Relaxed structures: Fm-3m HfN(100) on Cmmm CdUO4(010)

5 cells of HfN(100) on 2 of CdUO4(010), with [031] along [100]; the film is strained by −1.4% and −4.0% in the plane and +1.0% along its normal. The learned potential PET-MAD placed the film on the substrate, for up to three pairs of terminations. DFT then relaxed up to 6 Å on each side of the interface, with the rest of the substrate held and the rest of the film rigid, and the same atoms of each slab alone.

The interface (12 Cd, 30 Hf, 30 N, 48 O and 12 U atoms), relaxed in r2SCAN+rVV10:
132
Lattice="0 6.8549 0 -7.0413 0 0 0 0 46.08" pbc="T T F"
O -7.035 6.85 6.504
O -3.514 6.85 6.504
O -5.28 1.986 7.657
O -1.76 1.986 7.657
O -5.277 4.854 7.661
O -1.757 4.854 7.661
U -5.282 6.849 7.695
U -1.762 6.849 7.695
Cd -7.04 3.422 7.832
Cd -3.52 3.422 7.832
O -3.526 6.854 9.029
O -0.005 6.854 9.029
O -3.521 3.421 10.04
O 0 3.421 10.04
O -5.28 1.481 11.325
O -1.76 1.481 11.325
U -5.284 3.423 11.322
U -1.763 3.423 11.322
O -5.282 5.363 11.321
O -1.762 5.363 11.321
Cd -3.522 6.853 11.286
Cd -0.001 6.853 11.286
O -3.521 3.427 12.582
O 0 3.427 12.582
O -3.521 0 13.574
O 0 0 13.574
U -5.281 0 14.837
U -1.76 0 14.837
O -5.281 1.948 14.837
O -1.76 1.948 14.837
Cd -3.521 3.427 14.837
Cd 0 3.427 14.837
O -5.281 4.907 14.837
O -1.76 4.907 14.837
O -3.521 0 16.1
O 0 0 16.1
O -3.521 3.427 17.093
O 0 3.427 17.093
Cd -3.521 0 18.355
Cd 0 0 18.355
O -5.281 1.48 18.355
O -1.76 1.48 18.355
U -5.281 3.427 18.355
U -1.76 3.427 18.355
O -5.281 5.375 18.355
O -1.76 5.375 18.355
O -3.521 3.427 19.618
O 0 3.427 19.618
O -3.521 0 20.611
O 0 0 20.611
Cd -3.479 3.57 21.748
Cd -7.007 3.614 21.766
U -5.278 0.108 21.856
U -1.759 0.119 21.877
O -5.268 2.091 21.988
O -1.704 2.109 22.071
O -5.234 4.995 22.197
O -1.739 5.006 22.318
O -3.57 0.329 23.343
O -7.032 0.339 23.368
O -3.455 3.11 23.938
O -6.874 3.209 23.993
U -5.235 1.955 24.627
U -1.655 1.917 24.652
Cd -3.565 5.196 24.652
Cd -0.184 5.319 24.745
O -1.944 6.508 25.559
O -5.347 6.143 25.654
O -1.572 3.763 25.93
O -6.933 1.508 25.991
O -3.476 1.519 26.083
O -4.936 3.615 26.096
Hf -2.649 0.003 27.434
Hf -5.436 5.352 27.487
Hf -4.084 2.664 27.721
Hf -1.269 4.018 27.868
Hf -6.865 1.266 27.993
N -3.36 4.795 28.084
N -0.528 6.062 28.058
N -4.791 0.564 28.156
N -1.947 1.929 28.18
N -6.228 3.358 28.217
N -4.071 2.662 30.229
Hf -4.754 0.584 30.313
N -6.887 1.275 30.278
Hf -1.976 1.958 30.336
Hf -6.174 3.354 30.339
N -1.263 4.026 30.263
Hf -3.381 4.733 30.29
N -5.482 5.402 30.315
Hf -0.552 6.07 30.323
N -2.656 6.762 30.315
Hf -6.884 1.28 32.583
Hf -4.07 2.655 32.6
Hf -1.262 4.026 32.588
N -3.366 4.713 32.642
Hf -5.473 5.395 32.611
Hf -2.665 6.764 32.61
N -4.774 0.593 32.659
N -1.96 1.965 32.663
N -6.183 3.341 32.67
N -0.548 6.079 32.653
Hf -4.773 0.596 34.922
N -6.886 1.281 34.922
Hf -1.957 1.967 34.922
N -4.069 2.652 34.922
Hf -6.182 3.338 34.922
N -1.253 4.023 34.922
Hf -3.365 4.709 34.922
N -5.478 5.394 34.922
Hf -0.549 6.08 34.922
N -2.661 6.765 34.922
N -4.771 0.595 37.203
Hf -6.885 1.28 37.195
N -1.955 1.966 37.203
Hf -4.068 2.651 37.195
N -6.18 3.337 37.203
Hf -1.252 4.022 37.195
N -3.363 4.708 37.203
Hf -5.476 5.393 37.195
N -0.547 6.079 37.203
Hf -2.66 6.764 37.195
Hf -4.769 0.597 39.371
Hf -1.952 1.968 39.371
Hf -6.177 3.338 39.371
Hf -3.361 4.709 39.371
Hf -0.544 6.08 39.371
N -6.881 1.282 39.603
N -4.065 2.653 39.603
N -1.248 4.024 39.603
N -5.473 5.395 39.603
N -2.656 6.766 39.603

The strained slab of Fm-3m HfN(100) alone (30 Hf and 30 N atoms), relaxed in r2SCAN+rVV10:
60
Lattice="0 6.8549 0 -7.0413 0 0 0 0 25.6" pbc="T T F"
N -4.755 0.571 7.049
N -1.938 1.942 7.049
N -6.163 3.313 7.049
N -3.346 4.684 7.049
N -0.53 6.055 7.049
Hf -6.867 1.257 7.186
Hf -4.05 2.628 7.186
Hf -1.234 3.999 7.186
Hf -5.459 5.37 7.186
Hf -2.642 6.741 7.186
N -6.866 1.257 9.286
N -4.05 2.628 9.286
N -1.233 3.999 9.286
N -5.458 5.37 9.286
N -2.641 6.741 9.286
Hf -4.754 0.571 9.455
Hf -1.937 1.942 9.455
Hf -6.162 3.313 9.455
Hf -3.346 4.684 9.455
Hf -0.529 6.055 9.455
Hf -6.865 1.257 11.596
Hf -4.048 2.628 11.596
Hf -1.232 3.999 11.596
Hf -5.457 5.37 11.596
Hf -2.64 6.741 11.596
N -4.753 0.572 11.734
N -1.936 1.943 11.734
N -6.161 3.314 11.734
N -3.344 4.685 11.734
N -0.528 6.056 11.734
Hf -4.752 0.572 13.934
N -6.864 1.258 13.934
Hf -1.935 1.943 13.934
N -4.048 2.628 13.934
Hf -6.16 3.314 13.934
N -1.231 3.999 13.934
Hf -3.344 4.685 13.934
N -5.456 5.37 13.934
Hf -0.527 6.056 13.934
N -2.64 6.741 13.934
N -4.75 0.571 16.215
Hf -6.863 1.256 16.207
N -1.933 1.942 16.215
Hf -4.047 2.627 16.207
N -6.158 3.313 16.215
Hf -1.23 3.998 16.207
N -3.342 4.684 16.215
Hf -5.455 5.369 16.207
N -0.525 6.055 16.215
Hf -2.638 6.74 16.207
Hf -4.747 0.573 18.383
Hf -1.931 1.944 18.383
Hf -6.156 3.315 18.383
Hf -3.339 4.686 18.383
Hf -0.523 6.057 18.383
N -6.86 1.258 18.616
N -4.043 2.629 18.616
N -1.227 4 18.616
N -5.451 5.371 18.616
N -2.635 6.742 18.616
